Relaxed structures from a DFT study of the etch step *Ru + *O → RuO(g) (the Ru is an adatom, and takes O from the terrace) on Ru(0001) with 1.0 O per nm² on its terrace

They can include metastable forms and reference structures, such as a clean host or a free molecule. Learned potentials proposed many of the starting structures, and made any amorphous part.

A slab (1 O and 65 Ru atoms), relaxed in r2SCAN+rVV10 with the first 32 atoms held:
66
Lattice="10.788 0 0 -5.394 9.3427 0 0 0 20" pbc="T T F"
Ru 0 1.557 6
Ru 2.697 1.557 6
Ru 5.394 1.557 6
Ru 8.091 1.557 6
Ru -1.348 3.893 6
Ru 1.349 3.893 6
Ru 4.046 3.893 6
Ru 6.743 3.893 6
Ru -2.697 6.229 6
Ru 0 6.229 6
Ru 2.697 6.229 6
Ru 5.394 6.229 6
Ru -4.045 8.564 6
Ru -1.348 8.564 6
Ru 1.349 8.564 6
Ru 4.046 8.564 6
Ru 1.349 0.779 8.126
Ru 4.045 0.779 8.126
Ru 6.743 0.779 8.126
Ru 9.44 0.779 8.126
Ru 0 3.114 8.126
Ru 2.697 3.114 8.126
Ru 5.394 3.114 8.126
Ru 8.091 3.114 8.126
Ru -1.348 5.45 8.126
Ru 1.349 5.45 8.126
Ru 4.046 5.45 8.126
Ru 6.743 5.45 8.126
Ru -2.697 7.786 8.126
Ru 0 7.786 8.126
Ru 2.697 7.786 8.126
Ru 5.394 7.786 8.126
Ru 0.003 1.561 10.246
Ru -1.351 3.897 10.248
Ru 1.346 3.89 10.243
Ru 4.038 3.892 10.238
Ru 6.738 3.899 10.241
Ru -2.696 6.23 10.246
Ru 5.397 6.233 10.243
Ru 1.347 8.567 10.212
Ru 2.683 1.557 10.263
Ru 5.402 1.556 10.262
Ru 8.079 1.56 10.259
Ru -0.005 6.243 10.257
Ru 2.701 6.243 10.273
Ru -4.05 8.566 10.26
Ru -1.354 8.567 10.27
Ru 4.029 8.556 10.268
Ru 1.33 0.772 12.305
Ru 4.002 0.812 12.297
Ru 9.471 0.787 12.295
Ru -0.023 3.121 12.301
Ru 2.687 3.108 12.313
Ru 5.397 3.113 12.299
Ru 8.071 3.094 12.297
Ru -1.323 5.472 12.311
Ru 6.734 5.451 12.302
Ru -2.689 7.776 12.306
Ru 5.37 7.793 12.311
Ru 6.741 0.862 12.364
Ru 1.248 5.361 12.374
Ru 4.188 5.367 12.366
Ru -0.108 7.761 12.38
Ru 2.725 7.857 12.417
O 1.232 8.63 13.55
Ru 2.753 6.004 14.059

A slab (1 O and 65 Ru atoms), relaxed in r2SCAN+rVV10 with the first 32 atoms held:
66
Lattice="10.788 0 0 -5.394 9.3427 0 0 0 20" pbc="T T F"
Ru 0 1.557 6
Ru 2.697 1.557 6
Ru 5.394 1.557 6
Ru 8.091 1.557 6
Ru -1.348 3.893 6
Ru 1.349 3.893 6
Ru 4.046 3.893 6
Ru 6.743 3.893 6
Ru -2.697 6.229 6
Ru 0 6.229 6
Ru 2.697 6.229 6
Ru 5.394 6.229 6
Ru -4.045 8.564 6
Ru -1.348 8.564 6
Ru 1.349 8.564 6
Ru 4.046 8.564 6
Ru 1.349 0.779 8.126
Ru 4.045 0.779 8.126
Ru 6.743 0.779 8.126
Ru 9.44 0.779 8.126
Ru 0 3.114 8.126
Ru 2.697 3.114 8.126
Ru 5.394 3.114 8.126
Ru 8.091 3.114 8.126
Ru -1.348 5.45 8.126
Ru 1.349 5.45 8.126
Ru 4.046 5.45 8.126
Ru 6.743 5.45 8.126
Ru -2.697 7.786 8.126
Ru 0 7.786 8.126
Ru 2.697 7.786 8.126
Ru 5.394 7.786 8.126
Ru -0.005 1.561 10.249
Ru 2.701 1.559 10.244
Ru 5.388 1.553 10.248
Ru -1.346 3.893 10.249
Ru 1.347 3.888 10.233
Ru 6.74 3.898 10.24
Ru 2.693 6.228 10.243
Ru 5.394 6.232 10.241
Ru -1.358 8.562 10.248
Ru 1.347 8.564 10.249
Ru 4.051 8.567 10.235
Ru 8.091 1.554 10.252
Ru 4.035 3.899 10.259
Ru -2.691 6.24 10.261
Ru -0.009 6.233 10.262
Ru -4.049 8.562 10.25
Ru 1.351 0.793 12.302
Ru 4.043 0.761 12.307
Ru 6.739 0.83 12.301
Ru 9.435 0.771 12.291
Ru 0.016 3.127 12.302
Ru 8.076 3.118 12.301
Ru -1.394 5.414 12.304
Ru 6.757 5.46 12.308
Ru -2.702 7.795 12.301
Ru 5.373 7.776 12.301
Ru 2.575 3.041 12.36
Ru 5.525 3.043 12.369
Ru 1.3 5.499 12.39
Ru 4.076 5.574 12.371
Ru 0.037 7.776 12.364
Ru 2.676 7.756 12.375
O 1.345 7.024 13.719
Ru 4.051 3.902 14.001

A slab (1 O and 65 Ru atoms), relaxed in r2SCAN+rVV10 with the first 32 atoms held:
66
Lattice="10.788 0 0 -5.394 9.3427 0 0 0 20" pbc="T T F"
Ru 0 1.557 6
Ru 2.697 1.557 6
Ru 5.394 1.557 6
Ru 8.091 1.557 6
Ru -1.348 3.893 6
Ru 1.349 3.893 6
Ru 4.046 3.893 6
Ru 6.743 3.893 6
Ru -2.697 6.229 6
Ru 0 6.229 6
Ru 2.697 6.229 6
Ru 5.394 6.229 6
Ru -4.045 8.564 6
Ru -1.348 8.564 6
Ru 1.349 8.564 6
Ru 4.046 8.564 6
Ru 1.349 0.779 8.126
Ru 4.045 0.779 8.126
Ru 6.743 0.779 8.126
Ru 9.44 0.779 8.126
Ru 0 3.114 8.126
Ru 2.697 3.114 8.126
Ru 5.394 3.114 8.126
Ru 8.091 3.114 8.126
Ru -1.348 5.45 8.126
Ru 1.349 5.45 8.126
Ru 4.046 5.45 8.126
Ru 6.743 5.45 8.126
Ru -2.697 7.786 8.126
Ru 0 7.786 8.126
Ru 2.697 7.786 8.126
Ru 5.394 7.786 8.126
Ru 2.702 1.548 10.216
Ru 4.035 3.894 10.247
Ru -2.701 6.227 10.245
Ru -0.021 6.242 10.212
Ru 5.405 6.247 10.233
Ru -1.349 8.567 10.248
Ru 4.041 8.561 10.215
Ru -0.011 1.555 10.272
Ru 5.379 1.565 10.253
Ru 8.099 1.559 10.27
Ru -1.348 3.899 10.255
Ru 1.357 3.9 10.261
Ru 6.74 3.897 10.254
Ru 2.689 6.224 10.276
Ru -4.054 8.558 10.261
Ru 1.353 8.553 10.266
Ru 1.397 0.816 12.285
Ru 4.042 0.792 12.295
Ru 6.69 0.803 12.292
Ru -0.028 3.092 12.318
Ru 5.423 3.111 12.313
Ru 8.105 3.099 12.306
Ru -1.329 5.454 12.294
Ru 6.712 5.474 12.305
Ru -2.723 7.783 12.296
Ru 0.029 7.782 12.299
Ru 9.442 0.88 12.374
Ru 2.701 2.975 12.419
Ru 4.164 5.431 12.399
Ru 1.221 5.544 12.406
Ru 5.468 7.73 12.361
Ru 2.616 7.756 12.383
O 4.044 8.58 13.473
Ru 2.683 4.681 14.05

A slab (1 O and 65 Ru atoms, net moment 2.2 μB), relaxed in r2SCAN+rVV10 with the first 32 atoms held:
66
Lattice="10.788 0 0 -5.394 9.3427 0 0 0 20" pbc="T T F"
Ru 0 1.557 6
Ru 2.697 1.557 6
Ru 5.394 1.557 6
Ru 8.091 1.557 6
Ru -1.348 3.893 6
Ru 1.349 3.893 6
Ru 4.046 3.893 6
Ru 6.743 3.893 6
Ru -2.697 6.229 6
Ru 0 6.229 6
Ru 2.697 6.229 6
Ru 5.394 6.229 6
Ru -4.045 8.564 6
Ru -1.348 8.564 6
Ru 1.349 8.564 6
Ru 4.046 8.564 6
Ru 1.349 0.779 8.126
Ru 4.045 0.779 8.126
Ru 6.743 0.779 8.126
Ru 9.44 0.779 8.126
Ru 0 3.114 8.126
Ru 2.697 3.114 8.126
Ru 5.394 3.114 8.126
Ru 8.091 3.114 8.126
Ru -1.348 5.45 8.126
Ru 1.349 5.45 8.126
Ru 4.046 5.45 8.126
Ru 6.743 5.45 8.126
Ru -2.697 7.786 8.126
Ru 0 7.786 8.126
Ru 2.697 7.786 8.126
Ru 5.394 7.786 8.126
Ru 0.003 1.56 10.249
Ru -1.351 3.897 10.249
Ru 1.346 3.887 10.245
Ru 4.038 3.893 10.242
Ru 6.739 3.898 10.243
Ru -2.698 6.228 10.248
Ru 5.401 6.237 10.234
Ru 1.348 8.566 10.213
Ru 2.683 1.559 10.261
Ru 5.401 1.554 10.266
Ru 8.079 1.559 10.263
Ru -0.009 6.244 10.256
Ru 2.699 6.242 10.266
Ru -4.049 8.567 10.258
Ru -1.353 8.567 10.271
Ru 4.028 8.554 10.271
Ru 1.333 0.773 12.303
Ru 3.995 0.811 12.298
Ru 9.473 0.791 12.296
Ru -0.022 3.116 12.303
Ru 2.695 3.12 12.321
Ru 5.4 3.101 12.3
Ru 8.072 3.097 12.3
Ru 4.152 5.399 12.346
Ru -1.323 5.475 12.31
Ru 6.723 5.452 12.299
Ru -2.69 7.775 12.306
Ru 5.376 7.798 12.312
Ru 6.741 0.875 12.368
Ru 1.256 5.365 12.355
Ru -0.1 7.759 12.377
Ru 2.735 7.8 12.415
O 1.271 8.628 13.525
Ru 2.737 5.932 14.151

A molecule (1 O and 1 Ru atoms, net moment 4 μB), relaxed in r2SCAN+rVV10:
2
pbc="F F F"
Ru 0.436 -0.728 -0.004
O -0.436 0.728 0.004

A slab (1 O and 65 Ru atoms), relaxed in r2SCAN+rVV10 with the first 32 atoms held:
66
Lattice="10.788 0 0 -5.394 9.3427 0 0 0 20" pbc="T T F"
Ru 0 1.557 6
Ru 2.697 1.557 6
Ru 5.394 1.557 6
Ru 8.091 1.557 6
Ru -1.348 3.893 6
Ru 1.349 3.893 6
Ru 4.046 3.893 6
Ru 6.743 3.893 6
Ru -2.697 6.229 6
Ru 0 6.229 6
Ru 2.697 6.229 6
Ru 5.394 6.229 6
Ru -4.045 8.564 6
Ru -1.348 8.564 6
Ru 1.349 8.564 6
Ru 4.046 8.564 6
Ru 1.349 0.779 8.126
Ru 4.045 0.779 8.126
Ru 6.743 0.779 8.126
Ru 9.44 0.779 8.126
Ru 0 3.114 8.126
Ru 2.697 3.114 8.126
Ru 5.394 3.114 8.126
Ru 8.091 3.114 8.126
Ru -1.348 5.45 8.126
Ru 1.349 5.45 8.126
Ru 4.046 5.45 8.126
Ru 6.743 5.45 8.126
Ru -2.697 7.786 8.126
Ru 0 7.786 8.126
Ru 2.697 7.786 8.126
Ru 5.394 7.786 8.126
Ru -0.003 1.558 10.25
Ru 1.349 3.891 10.246
Ru 4.041 3.891 10.245
Ru -0.003 6.233 10.245
Ru 5.393 6.234 10.245
Ru 1.343 8.564 10.245
Ru 4.047 8.564 10.246
Ru 2.695 1.552 10.265
Ru 5.391 1.558 10.25
Ru 8.089 1.555 10.252
Ru -1.348 3.896 10.253
Ru 6.737 3.896 10.253
Ru -2.699 6.231 10.25
Ru 2.694 6.23 10.257
Ru -4.042 8.568 10.265
Ru -1.356 8.569 10.264
Ru 1.341 0.784 12.306
Ru 4.047 0.782 12.305
Ru 6.741 0.781 12.305
Ru 9.435 0.78 12.305
Ru -0.002 3.116 12.304
Ru 2.693 3.108 12.312
Ru 5.393 3.117 12.305
Ru 8.087 3.115 12.297
Ru -1.351 5.452 12.305
Ru 6.739 5.451 12.305
Ru -2.7 7.782 12.305
Ru -0.009 7.791 12.313
Ru 5.398 7.79 12.312
Ru 1.252 5.398 12.35
Ru 4.137 5.398 12.351
Ru 2.693 7.894 12.35
Ru 2.697 6.23 14.112
O 2.69 6.234 15.788

A slab (1 O and 65 Ru atoms), relaxed in r2SCAN+rVV10 with the first 32 atoms held:
66
Lattice="10.788 0 0 -5.394 9.3427 0 0 0 20" pbc="T T F"
Ru 0 1.557 6
Ru 2.697 1.557 6
Ru 5.394 1.557 6
Ru 8.091 1.557 6
Ru -1.348 3.893 6
Ru 1.349 3.893 6
Ru 4.046 3.893 6
Ru 6.743 3.893 6
Ru -2.697 6.229 6
Ru 0 6.229 6
Ru 2.697 6.229 6
Ru 5.394 6.229 6
Ru -4.045 8.564 6
Ru -1.348 8.564 6
Ru 1.349 8.564 6
Ru 4.046 8.564 6
Ru 1.349 0.779 8.126
Ru 4.045 0.779 8.126
Ru 6.743 0.779 8.126
Ru 9.44 0.779 8.126
Ru 0 3.114 8.126
Ru 2.697 3.114 8.126
Ru 5.394 3.114 8.126
Ru 8.091 3.114 8.126
Ru -1.348 5.45 8.126
Ru 1.349 5.45 8.126
Ru 4.046 5.45 8.126
Ru 6.743 5.45 8.126
Ru -2.697 7.786 8.126
Ru 0 7.786 8.126
Ru 2.697 7.786 8.126
Ru 5.394 7.786 8.126
Ru 8.089 1.562 10.245
Ru -1.349 3.899 10.247
Ru 1.352 3.889 10.247
Ru 4.039 3.89 10.247
Ru 6.738 3.901 10.247
Ru -0.006 6.234 10.235
Ru 5.395 6.233 10.235
Ru 2.695 1.549 10.252
Ru -0.004 1.559 10.256
Ru 5.392 1.559 10.256
Ru -2.7 6.227 10.251
Ru 2.693 6.237 10.264
Ru -4.042 8.569 10.26
Ru -1.355 8.569 10.26
Ru 1.357 8.566 10.265
Ru 4.033 8.565 10.265
Ru 1.341 0.789 12.3
Ru 4.048 0.785 12.3
Ru 6.729 0.806 12.3
Ru 9.445 0.805 12.3
Ru -0.001 3.121 12.305
Ru 2.693 3.107 12.323
Ru 5.392 3.123 12.306
Ru 8.088 3.122 12.297
Ru -1.339 5.454 12.306
Ru 6.726 5.455 12.307
Ru -2.699 7.773 12.302
Ru -0.041 7.809 12.299
Ru 5.43 7.808 12.297
Ru 1.211 5.358 12.366
Ru 4.179 5.357 12.369
Ru 2.693 7.937 12.396
Ru 2.693 6.016 14.051
O 2.691 7.823 14.369

A slab (1 O and 65 Ru atoms), relaxed in r2SCAN+rVV10 with the first 32 atoms held:
66
Lattice="10.788 0 0 -5.394 9.3427 0 0 0 20" pbc="T T F"
Ru 0 1.557 6
Ru 2.697 1.557 6
Ru 5.394 1.557 6
Ru 8.091 1.557 6
Ru -1.348 3.893 6
Ru 1.349 3.893 6
Ru 4.046 3.893 6
Ru 6.743 3.893 6
Ru -2.697 6.229 6
Ru 0 6.229 6
Ru 2.697 6.229 6
Ru 5.394 6.229 6
Ru -4.045 8.564 6
Ru -1.348 8.564 6
Ru 1.349 8.564 6
Ru 4.046 8.564 6
Ru 1.349 0.779 8.126
Ru 4.045 0.779 8.126
Ru 6.743 0.779 8.126
Ru 9.44 0.779 8.126
Ru 0 3.114 8.126
Ru 2.697 3.114 8.126
Ru 5.394 3.114 8.126
Ru 8.091 3.114 8.126
Ru -1.348 5.45 8.126
Ru 1.349 5.45 8.126
Ru 4.046 5.45 8.126
Ru 6.743 5.45 8.126
Ru -2.697 7.786 8.126
Ru 0 7.786 8.126
Ru 2.697 7.786 8.126
Ru 5.394 7.786 8.126
Ru -0.002 1.566 10.244
Ru 8.089 1.557 10.245
Ru 1.356 3.884 10.241
Ru 4.042 3.898 10.242
Ru 6.734 3.892 10.248
Ru 0.005 6.227 10.246
Ru 1.331 8.573 10.245
Ru 4.069 8.574 10.231
Ru 2.701 1.544 10.258
Ru 5.391 1.561 10.25
Ru -1.351 3.897 10.251
Ru -2.699 6.236 10.261
Ru 2.689 6.219 10.263
Ru 5.374 6.225 10.263
Ru -4.037 8.566 10.255
Ru -1.346 8.566 10.263
Ru 1.342 0.79 12.301
Ru 4.065 0.763 12.301
Ru 6.743 0.799 12.305
Ru 9.45 0.799 12.298
Ru 0.006 3.125 12.294
Ru 2.692 3.089 12.292
Ru 5.372 3.149 12.309
Ru 8.079 3.113 12.291
Ru -1.393 5.432 12.297
Ru 6.715 5.442 12.305
Ru -2.709 7.785 12.305
Ru 5.419 7.779 12.322
Ru 2.741 8 12.32
Ru 1.247 5.374 12.399
Ru 4.127 5.399 12.394
Ru 0.022 7.753 12.402
O 0.737 6.499 13.961
Ru 2.717 6.541 14.055
